Relaxed crystal structures

AgBiCdSe3 (Imm2), relaxed in r2SCAN+rVV10:
{"group": "Imm2", "cell": {"a": 4.083, "b": 5.753, "c": 12.21}, "sites": [["Ag", "2a", 0, 0, 0], ["Cd", "2a", 0, 0, 0.328], ["Bi", "2a", 0, 0, 0.6635], ["Se", "2b", 0, 0.5, 0.9857], ["Se", "2b", 0, 0.5, 0.3302], ["Se", "2b", 0, 0.5, 0.6668]]}

AgBiCdSe3 (C2/m), relaxed in r2SCAN+rVV10:
{"group": "C2/m", "cell": {"a": 7.08, "b": 12.274, "c": 6.997, "beta": 109.82}, "sites": [["Cd", "2a", 0, 0, 0], ["Cd", "2d", 0, 0.5, 0.5], ["Ag", "4g", 0, 0.3267, 0], ["Bi", "4h", 0, 0.1639, 0.5], ["Se", "4i", 0.7459, 0, 0.2378], ["Se", "8j", 0.2541, 0.1604, 0.2442]]}

LuAgCdSe3 (Imm2), relaxed in r2SCAN+rVV10:
{"group": "Imm2", "cell": {"a": 4.024, "b": 5.622, "c": 12.126}, "sites": [["Ag", "2a", 0, 0, 0], ["Cd", "2a", 0, 0, 0.3285], ["Lu", "2a", 0, 0, 0.6597], ["Se", "2b", 0, 0.5, -0.0027], ["Se", "2b", 0, 0.5, 0.3212], ["Se", "2b", 0, 0.5, 0.6697]]}

Lu2Ag2CdSe5 (C2/m), relaxed in r2SCAN+rVV10:
{"group": "C2/m", "cell": {"a": 12.667, "b": 5.597, "c": 9.018, "beta": 134.19}, "sites": [["Cd", "2a", 0, 0, 0], ["Lu", "4i", 0.1986, 0, 0.7858], ["Ag", "4i", 0.4007, 0, 0.6018], ["Se", "2b", 0, 0.5, 0], ["Se", "4i", 0.9078, 0, 0.6023], ["Se", "4i", 0.2844, 0, 0.1747]]}

LuAgCdSe3 (Imm2), relaxed in PBEsol:
{"group": "Imm2", "cell": {"a": 4.005, "b": 5.592, "c": 11.986}, "sites": [["Ag", "2a", 0, 0, 0], ["Cd", "2a", 0, 0, 0.3261], ["Lu", "2a", 0, 0, 0.6581], ["Se", "2b", 0, 0.5, 0.9941], ["Se", "2b", 0, 0.5, 0.3218], ["Se", "2b", 0, 0.5, 0.6658]]}

LuAgCdSe3 (P3m1), relaxed in PBEsol:
{"group": "P3m1", "cell": {"a": 4.023, "c": 9.675}, "sites": [["Ag", "1a", 0, 0, 0], ["Se", "1c", "2/3", "1/3", 0.1635], ["Cd", "1b", "1/3", "2/3", 0.3027], ["Se", "1a", 0, 0, 0.5061], ["Lu", "1c", "2/3", "1/3", 0.6716], ["Se", "1b", "1/3", "2/3", 0.829]]}

AgBiCdSe3 (P3m1), relaxed in r2SCAN:
{"group": "P3m1", "cell": {"a": 4.128, "c": 9.948}, "sites": [["Ag", "1a", 0, 0, 0], ["Se", "1c", "2/3", "1/3", 0.1543], ["Cd", "1b", "1/3", "2/3", 0.2905], ["Se", "1a", 0, 0, 0.4764], ["Bi", "1c", "2/3", "1/3", 0.6566], ["Se", "1b", "1/3", "2/3", 0.8275]]}

AgBiCdSe3 (P3m1), relaxed in r2SCAN+rVV10:
{"group": "P3m1", "cell": {"a": 4.105, "c": 9.863}, "sites": [["Ag", "1a", 0, 0, 0], ["Se", "1c", "2/3", "1/3", 0.1532], ["Cd", "1b", "1/3", "2/3", 0.2913], ["Se", "1a", 0, 0, 0.475], ["Bi", "1c", "2/3", "1/3", 0.6572], ["Se", "1b", "1/3", "2/3", 0.8296]]}
